Relaxed structures: InGaS2Se

In InGaS2Se, every In atom was replaced by Al or Sb. Each began in the structure of InGaS2Se, and the atoms and the lattice relaxed within its symmetry.

InGaS2Se (Cmc21), relaxed in rev-vdW-DF2 (VASP):
{"group": "Cmc2_1", "cell": {"a": 3.882, "b": 19.466, "c": 6.254}, "sites": [["Ga", "4a", 0, 0.3835, 0.9494], ["In", "4a", 0, 0.168, 0.0004], ["S", "4a", 0, 0.2794, 0.7611], ["S", "4a", 0, 0.394, 0.3082], ["Se", "4a", 0, 0.059, 0.291]]}

InGaS2Se (Cmc21), relaxed in PBEsol+D3(BJ) (GPAW):
{"group": "Cmc2_1", "cell": {"a": 3.821, "b": 18.756, "c": 6.15}, "sites": [["Ga", "4a", 0, 0.3862, 0.9482], ["In", "4a", 0, 0.1665, 0.0025], ["S", "4a", 0, 0.2786, 0.7578], ["S", "4a", 0, 0.3974, 0.3124], ["Se", "4a", 0, 0.0539, 0.2893]]}

AlGaS2Se (Cmc21), relaxed in rev-vdW-DF2 (VASP):
{"group": "Cmc2_1", "cell": {"a": 3.689, "b": 18.868, "c": 5.968}, "sites": [["Al", "4a", 0, 0.1732, 0.4937], ["Ga", "4a", 0, 0.3795, 0.5462], ["S", "4a", 0, 0.2734, 0.7531], ["S", "4a", 0, 0.3846, 0.1711], ["Se", "4a", 0, 0.0625, 0.2258]]}

SbGaS2Se (Cmc21), unstable to distortion according to a learned potential, relaxed in rev-vdW-DF2 (VASP):
{"group": "Cmc2_1", "cell": {"a": 3.921, "b": 20.912, "c": 6.174}, "sites": [["Ga", "4a", 0, 0.3898, 0.5527], ["S", "4a", 0, 0.2917, 0.7173], ["S", "4a", 0, 0.4097, 0.1948], ["Sb", "4a", 0, 0.161, 0.4985], ["Se", "4a", 0, 0.0574, 0.2267]]}

SbGaS2Se (Cmc21), unstable to distortion according to a learned potential, relaxed in PBEsol+D3(BJ) (GPAW):
{"group": "Cmc2_1", "cell": {"a": 3.856, "b": 20.023, "c": 6.073}, "sites": [["Ga", "4a", 0, 0.3921, 0.5552], ["S", "4a", 0, 0.2889, 0.7191], ["S", "4a", 0, 0.4118, 0.1905], ["Sb", "4a", 0, 0.1609, 0.4979], ["Se", "4a", 0, 0.0527, 0.2273]]}
